Relaxed structures from a DFT study of NH3 adsorbed on TiN(111), with a full layer of F in the places of the next N

They can include metastable forms and reference structures, such as a clean host or a free molecule. Learned potentials proposed many of the starting structures, and made any amorphous part.

A slab (F12H3N37O12Ti48), relaxed in r2SCAN+rVV10 with the first 48 atoms held:
112
Lattice="10.3475 0 0 -5.1737 8.9612 0 0 0 26" pbc="T T F"
O 1.725 0 5
O 6.898 0 5
O -0.862 1.494 5
O 4.311 1.494 5
O 1.725 2.987 5
O 6.898 2.987 5
O -0.862 4.481 5
O 4.311 4.481 5
O -3.449 5.974 5
O 1.725 5.974 5
O -0.862 7.468 5
O 4.311 7.468 5
Ti 3.449 0 5.95
Ti 8.623 0 5.95
Ti 0.862 1.494 5.95
Ti 6.036 1.494 5.95
Ti -1.725 2.987 5.95
Ti 3.449 2.987 5.95
Ti 0.862 4.481 5.95
Ti 6.036 4.481 5.95
Ti -1.725 5.974 5.95
Ti 3.449 5.974 5.95
Ti -4.311 7.468 5.95
Ti 0.862 7.468 5.95
N 0 0 7.17
N 5.174 0 7.17
N 2.587 1.494 7.17
N 7.761 1.494 7.17
N 0 2.987 7.17
N 5.174 2.987 7.17
N -2.587 4.481 7.17
N 2.587 4.481 7.17
N 0 5.974 7.17
N 5.174 5.974 7.17
N -2.587 7.468 7.17
N 2.587 7.468 7.17
Ti 1.725 0 8.389
Ti 6.898 0 8.389
Ti -0.862 1.494 8.389
Ti 4.311 1.494 8.389
Ti 1.725 2.987 8.389
Ti 6.898 2.987 8.389
Ti -0.862 4.481 8.389
Ti 4.311 4.481 8.389
Ti -3.449 5.974 8.389
Ti 1.725 5.974 8.389
Ti -0.862 7.468 8.389
Ti 4.311 7.468 8.389
N 3.454 0 9.626
N 8.627 0.004 9.636
N 0.86 1.498 9.626
N 6.036 1.494 9.616
N -1.719 2.988 9.624
N 3.451 2.991 9.635
N 0.863 4.481 9.616
N 6.034 4.488 9.626
N -1.723 5.98 9.636
N 3.457 5.976 9.626
N -4.311 7.469 9.62
N 0.86 7.474 9.624
Ti 5.183 0.015 10.871
Ti 2.578 1.479 10.868
Ti 7.746 1.508 10.869
Ti 0.009 3.003 10.871
Ti 5.192 2.982 10.869
Ti 2.573 4.494 10.869
Ti 7.754 4.468 10.867
Ti 0.02 5.968 10.869
Ti 5.184 5.992 10.877
Ti -2.604 7.481 10.877
Ti 2.579 7.455 10.866
Ti -5.154 8.953 10.878
N 6.897 2.984 12.026
N 1.722 5.972 12.026
N -3.454 8.954 12.039
N 6.884 0.007 12.091
N -0.856 1.504 12.113
N 4.323 1.488 12.093
N 1.714 2.994 12.093
N -0.85 4.472 12.091
N 4.317 4.491 12.111
N 6.886 5.985 12.105
N -0.856 7.478 12.113
N 4.328 7.462 12.105
Ti 3.386 0.029 13.181
Ti 0.919 1.454 13.181
Ti 6.066 1.544 13.174
Ti 3.437 2.965 13.169
Ti 8.559 3.014 13.178
Ti 6.091 4.435 13.176
Ti 0.892 4.532 13.174
Ti -1.732 5.949 13.168
Ti 3.382 5.999 13.176
Ti 0.918 7.425 13.178
Ti -4.279 7.523 13.217
Ti 3.431 8.943 13.168
F 5.154 5.94 14.344
F 5.182 0.007 14.354
F 10.296 0.06 14.419
F 7.775 1.487 14.437
F 0.002 2.998 14.354
F 5.156 2.998 14.436
F 2.605 4.471 14.436
F -0.013 5.983 14.436
F -2.509 7.453 14.42
F 2.603 1.52 14.487
F -2.576 4.504 14.489
F 2.602 7.488 14.489
N 5.955 7.339 16.713
H 6.361 6.429 16.896
H 4.959 7.249 16.88
H -4.034 7.967 17.423

A slab (F12H3N37O12Ti48), relaxed in r2SCAN+rVV10 with the first 48 atoms held:
112
Lattice="10.3475 0 0 -5.1737 8.9612 0 0 0 26" pbc="T T F"
O 1.725 0 5
O 6.898 0 5
O -0.862 1.494 5
O 4.311 1.494 5
O 1.725 2.987 5
O 6.898 2.987 5
O -0.862 4.481 5
O 4.311 4.481 5
O -3.449 5.974 5
O 1.725 5.974 5
O -0.862 7.468 5
O 4.311 7.468 5
Ti 3.449 0 5.95
Ti 8.623 0 5.95
Ti 0.862 1.494 5.95
Ti 6.036 1.494 5.95
Ti -1.725 2.987 5.95
Ti 3.449 2.987 5.95
Ti 0.862 4.481 5.95
Ti 6.036 4.481 5.95
Ti -1.725 5.974 5.95
Ti 3.449 5.974 5.95
Ti -4.311 7.468 5.95
Ti 0.862 7.468 5.95
N 0 0 7.17
N 5.174 0 7.17
N 2.587 1.494 7.17
N 7.761 1.494 7.17
N 0 2.987 7.17
N 5.174 2.987 7.17
N -2.587 4.481 7.17
N 2.587 4.481 7.17
N 0 5.974 7.17
N 5.174 5.974 7.17
N -2.587 7.468 7.17
N 2.587 7.468 7.17
Ti 1.725 0 8.389
Ti 6.898 0 8.389
Ti -0.862 1.494 8.389
Ti 4.311 1.494 8.389
Ti 1.725 2.987 8.389
Ti 6.898 2.987 8.389
Ti -0.862 4.481 8.389
Ti 4.311 4.481 8.389
Ti -3.449 5.974 8.389
Ti 1.725 5.974 8.389
Ti -0.862 7.468 8.389
Ti 4.311 7.468 8.389
N 3.455 0.001 9.625
N 8.625 0.004 9.635
N 0.86 1.501 9.626
N 6.036 1.494 9.616
N -1.717 2.989 9.626
N 3.451 2.993 9.636
N 0.863 4.481 9.62
N 6.034 4.486 9.624
N -1.72 5.978 9.636
N 3.454 5.974 9.626
N -4.311 7.468 9.616
N 0.86 7.472 9.626
Ti 5.182 0.015 10.871
Ti 2.58 1.48 10.867
Ti 7.747 1.506 10.87
Ti 0.01 3.005 10.877
Ti 5.193 2.981 10.869
Ti 2.57 4.494 10.877
Ti 7.753 4.468 10.867
Ti 0.02 5.966 10.878
Ti 5.183 5.989 10.871
Ti -2.602 7.481 10.869
Ti 2.578 7.453 10.868
Ti -5.155 8.956 10.869
N 6.896 2.985 12.026
N 1.72 5.967 12.038
N -3.45 8.958 12.026
N 6.887 0.007 12.093
N -0.857 1.503 12.111
N 4.324 1.485 12.091
N 1.712 2.998 12.105
N -0.846 4.475 12.105
N 4.318 4.491 12.113
N 6.885 5.98 12.091
N -0.856 7.478 12.113
N 4.323 7.462 12.093
Ti 3.385 0.026 13.179
Ti 0.917 1.448 13.176
Ti 6.065 1.545 13.174
Ti 3.442 2.962 13.168
Ti 8.556 3.012 13.176
Ti 6.091 4.438 13.178
Ti 0.894 4.536 13.215
Ti -1.742 5.955 13.169
Ti 3.386 6.003 13.181
Ti 0.919 7.427 13.182
Ti -4.282 7.518 13.174
Ti 3.437 8.939 13.169
F -0.019 2.953 14.344
F 5.176 0.01 14.354
F 10.33 0.011 14.436
F 7.779 1.483 14.436
F 5.16 2.996 14.437
F 2.662 4.466 14.42
F -0.05 6.03 14.42
F 5.182 5.981 14.354
F -2.572 7.461 14.437
F 2.597 1.517 14.489
F -2.572 4.501 14.489
F 2.603 7.495 14.486
N 0.794 4.305 16.728
H 1.233 3.398 16.835
H -0.196 4.168 16.897
H 1.142 4.889 17.48

A slab (F12H3N37O12Ti48), relaxed in r2SCAN+rVV10 with the first 48 atoms held:
112
Lattice="10.3475 0 0 -5.1737 8.9612 0 0 0 26" pbc="T T F"
O 1.725 0 5
O 6.898 0 5
O -0.862 1.494 5
O 4.311 1.494 5
O 1.725 2.987 5
O 6.898 2.987 5
O -0.862 4.481 5
O 4.311 4.481 5
O -3.449 5.974 5
O 1.725 5.974 5
O -0.862 7.468 5
O 4.311 7.468 5
Ti 3.449 0 5.95
Ti 8.623 0 5.95
Ti 0.862 1.494 5.95
Ti 6.036 1.494 5.95
Ti -1.725 2.987 5.95
Ti 3.449 2.987 5.95
Ti 0.862 4.481 5.95
Ti 6.036 4.481 5.95
Ti -1.725 5.974 5.95
Ti 3.449 5.974 5.95
Ti -4.311 7.468 5.95
Ti 0.862 7.468 5.95
N 0 0 7.17
N 5.174 0 7.17
N 2.587 1.494 7.17
N 7.761 1.494 7.17
N 0 2.987 7.17
N 5.174 2.987 7.17
N -2.587 4.481 7.17
N 2.587 4.481 7.17
N 0 5.974 7.17
N 5.174 5.974 7.17
N -2.587 7.468 7.17
N 2.587 7.468 7.17
Ti 1.725 0 8.389
Ti 6.898 0 8.389
Ti -0.862 1.494 8.389
Ti 4.311 1.494 8.389
Ti 1.725 2.987 8.389
Ti 6.898 2.987 8.389
Ti -0.862 4.481 8.389
Ti 4.311 4.481 8.389
Ti -3.449 5.974 8.389
Ti 1.725 5.974 8.389
Ti -0.862 7.468 8.389
Ti 4.311 7.468 8.389
N 3.455 0.001 9.625
N 8.625 0.004 9.635
N 0.86 1.501 9.625
N 6.036 1.494 9.616
N -1.717 2.989 9.625
N 3.451 2.993 9.636
N 0.863 4.481 9.619
N 6.034 4.486 9.624
N -1.721 5.979 9.636
N 3.454 5.974 9.626
N -4.311 7.468 9.616
N 0.86 7.472 9.625
Ti 5.183 0.015 10.871
Ti 2.58 1.481 10.867
Ti 7.747 1.507 10.87
Ti 0.01 3.004 10.876
Ti 5.193 2.981 10.869
Ti 2.571 4.494 10.877
Ti 7.753 4.468 10.866
Ti 0.02 5.967 10.876
Ti 5.183 5.99 10.871
Ti -2.602 7.482 10.869
Ti 2.579 7.453 10.868
Ti -5.155 8.956 10.87
N 6.896 2.985 12.027
N 1.721 5.968 12.037
N -3.45 8.959 12.028
N 6.887 0.007 12.093
N -0.857 1.504 12.112
N 4.324 1.485 12.092
N 1.712 2.997 12.103
N -0.847 4.475 12.102
N 4.318 4.491 12.113
N 6.885 5.981 12.091
N -0.856 7.478 12.113
N 4.323 7.462 12.093
Ti 3.386 0.026 13.178
Ti 0.917 1.45 13.178
Ti 6.065 1.544 13.175
Ti 3.44 2.963 13.17
Ti 8.556 3.013 13.176
Ti 6.091 4.438 13.179
Ti 0.895 4.535 13.208
Ti -1.742 5.955 13.167
Ti 3.386 6.003 13.181
Ti 0.919 7.427 13.181
Ti -4.282 7.518 13.175
Ti 3.437 8.94 13.17
F -0.018 2.965 14.348
F 5.176 0.008 14.354
F 10.329 0.011 14.436
F 7.78 1.484 14.436
F 5.161 2.997 14.436
F 2.651 4.468 14.416
F -0.047 6.021 14.426
F 5.181 5.981 14.354
F -2.57 7.459 14.437
F 2.599 1.512 14.484
F -2.571 4.502 14.488
F 2.601 7.495 14.485
H 0.149 3.62 16.836
N 0.72 4.457 16.831
H 0.093 5.235 17
H 1.332 4.396 17.636

A slab (F12H3N37O12Ti48), relaxed in rev-vdW-DF2 with the first 48 atoms held:
112
Lattice="10.362 0 0 -5.181 8.9737 0 0 0 26.0364" pbc="T T F"
O 1.727 0 5.007
O 6.908 0 5.007
O -0.863 1.496 5.007
O 4.317 1.496 5.007
O 1.727 2.991 5.007
O 6.908 2.991 5.007
O -0.863 4.487 5.007
O 4.317 4.487 5.007
O -3.454 5.982 5.007
O 1.727 5.982 5.007
O -0.863 7.479 5.007
O 4.317 7.479 5.007
Ti 3.454 0 5.958
Ti 8.635 0 5.958
Ti 0.863 1.496 5.958
Ti 6.045 1.496 5.958
Ti -1.727 2.991 5.958
Ti 3.454 2.991 5.958
Ti 0.863 4.487 5.958
Ti 6.045 4.487 5.958
Ti -1.727 5.982 5.958
Ti 3.454 5.982 5.958
Ti -4.317 7.479 5.958
Ti 0.863 7.479 5.958
N 0 0 7.18
N 5.181 0 7.18
N 2.591 1.496 7.18
N 7.772 1.496 7.18
N 0 2.991 7.18
N 5.181 2.991 7.18
N -2.591 4.487 7.18
N 2.591 4.487 7.18
N 0 5.982 7.18
N 5.181 5.982 7.18
N -2.591 7.479 7.18
N 2.591 7.479 7.18
Ti 1.727 0 8.401
Ti 6.908 0 8.401
Ti -0.863 1.496 8.401
Ti 4.317 1.496 8.401
Ti 1.727 2.991 8.401
Ti 6.908 2.991 8.401
Ti -0.863 4.487 8.401
Ti 4.317 4.487 8.401
Ti -3.454 5.982 8.401
Ti 1.727 5.982 8.401
Ti -0.863 7.479 8.401
Ti 4.317 7.479 8.401
N 3.458 0.001 9.64
N 8.638 0.004 9.648
N 0.862 1.5 9.639
N 6.044 1.496 9.632
N -1.722 2.992 9.639
N 3.456 2.995 9.647
N 0.864 4.487 9.632
N 6.043 4.493 9.639
N -1.725 5.987 9.648
N 3.46 5.984 9.639
N -4.317 7.479 9.634
N 0.862 7.483 9.639
Ti 5.188 0.013 10.886
Ti 2.584 1.484 10.881
Ti 7.759 1.507 10.883
Ti 0.007 3.004 10.885
Ti 5.196 2.987 10.883
Ti 2.579 4.498 10.883
Ti 7.766 4.477 10.88
Ti 0.016 5.978 10.883
Ti 5.189 5.997 10.888
Ti -2.604 7.489 10.887
Ti 2.584 7.468 10.879
Ti -5.165 8.968 10.887
N 6.897 0.005 12.106
N -0.859 1.504 12.126
N 4.326 1.491 12.108
N 1.719 2.997 12.107
N 6.908 2.989 12.055
N -0.854 4.481 12.107
N 4.322 4.495 12.125
N 1.725 5.981 12.055
N 6.898 5.99 12.114
N -0.858 7.486 12.127
N 4.329 7.473 12.114
N -3.456 8.97 12.062
Ti 3.402 0.022 13.198
Ti 0.909 1.463 13.198
Ti 6.068 1.536 13.193
Ti 3.443 2.973 13.19
Ti 8.583 3.013 13.196
Ti 0.887 4.527 13.193
Ti 6.089 4.451 13.193
Ti -1.736 5.963 13.19
Ti 3.401 6.003 13.193
Ti 0.909 7.445 13.196
Ti -4.291 7.521 13.216
Ti 3.44 8.957 13.189
F 5.187 0.005 14.4
F 0.002 2.999 14.4
F 5.169 5.964 14.393
F 10.328 0.035 14.452
F 2.601 1.515 14.505
F 7.784 1.491 14.468
F 5.169 3.002 14.468
F -2.585 4.502 14.509
F 2.606 4.482 14.468
F -0.01 5.991 14.467
F -2.544 7.468 14.453
F 2.603 7.491 14.511
H 6.155 6.306 17.049
H 4.85 7.295 16.992
N 5.873 7.287 16.983
H -4.185 7.739 17.848

A slab (F12H3N37O12Ti48), relaxed in vdW-DF2 with the first 48 atoms held:
112
Lattice="10.6041 0 0 -5.3021 9.1834 0 0 0 26.6448" pbc="T T F"
O 1.768 0 5.124
O 7.069 0 5.124
O -0.883 1.531 5.124
O 4.418 1.531 5.124
O 1.768 3.061 5.124
O 7.069 3.061 5.124
O -0.883 4.592 5.124
O 4.418 4.592 5.124
O -3.535 6.122 5.124
O 1.768 6.122 5.124
O -0.883 7.653 5.124
O 4.418 7.653 5.124
Ti 3.534 0 6.098
Ti 8.837 0 6.098
Ti 0.883 1.531 6.098
Ti 6.186 1.531 6.098
Ti -1.768 3.061 6.098
Ti 3.534 3.061 6.098
Ti 0.883 4.592 6.098
Ti 6.186 4.592 6.098
Ti -1.768 6.122 6.098
Ti 3.534 6.122 6.098
Ti -4.418 7.653 6.098
Ti 0.883 7.653 6.098
N 0 0 7.348
N 5.302 0 7.348
N 2.651 1.531 7.348
N 7.953 1.531 7.348
N 0 3.061 7.348
N 5.302 3.061 7.348
N -2.651 4.592 7.348
N 2.651 4.592 7.348
N 0 6.122 7.348
N 5.302 6.122 7.348
N -2.651 7.653 7.348
N 2.651 7.653 7.348
Ti 1.768 0 8.597
Ti 7.069 0 8.597
Ti -0.883 1.531 8.597
Ti 4.418 1.531 8.597
Ti 1.768 3.061 8.597
Ti 7.069 3.061 8.597
Ti -0.883 4.592 8.597
Ti 4.418 4.592 8.597
Ti -3.535 6.122 8.597
Ti 1.768 6.122 8.597
Ti -0.883 7.653 8.597
Ti 4.418 7.653 8.597
N 3.538 0 9.863
N 8.84 0.003 9.87
N 0.882 1.533 9.863
N 6.186 1.531 9.855
N -1.763 3.062 9.862
N 3.536 3.064 9.869
N 0.884 4.592 9.855
N 6.184 4.598 9.863
N -1.766 6.127 9.87
N 3.54 6.124 9.863
N -4.418 7.654 9.859
N 0.882 7.657 9.862
Ti 5.31 0.013 11.139
Ti 2.644 1.52 11.134
Ti 7.941 1.541 11.136
Ti 0.007 3.074 11.139
Ti 5.317 3.057 11.136
Ti 2.639 4.602 11.136
Ti 7.947 4.581 11.132
Ti 0.016 6.116 11.137
Ti 5.312 6.138 11.145
Ti 2.644 7.643 11.132
Ti -2.665 7.663 11.143
Ti -5.286 9.176 11.144
N 7.062 0.005 12.388
N -0.88 1.538 12.407
N 4.426 1.528 12.391
N 1.761 3.066 12.389
N 7.069 3.058 12.351
N -0.875 4.587 12.391
N 4.423 4.597 12.407
N 1.766 6.121 12.351
N 7.061 6.13 12.399
N -0.879 7.659 12.409
N 4.431 7.65 12.403
N -3.538 9.177 12.36
Ti 3.492 0.024 13.502
Ti 0.926 1.506 13.503
Ti 6.206 1.56 13.497
Ti 3.522 3.043 13.494
Ti 8.793 3.083 13.5
Ti 0.904 4.623 13.498
Ti 6.227 4.564 13.499
Ti -1.777 6.102 13.494
Ti 3.49 6.142 13.499
Ti 0.926 7.628 13.501
Ti -4.395 7.687 13.536
Ti 3.521 9.169 13.494
F 5.308 0.005 14.723
F 0.001 3.069 14.722
F 5.284 6.09 14.714
F 10.568 0.047 14.757
F 2.661 1.547 14.816
F 7.962 1.53 14.775
F 5.294 3.067 14.771
F -2.645 4.605 14.819
F 2.663 4.587 14.775
F -0.005 6.129 14.771
F -2.59 7.645 14.76
F 2.663 7.665 14.819
N 6.087 7.492 17.192
H 5.084 7.402 17.335
H 6.491 6.573 17.36
H -4.167 8.106 17.924
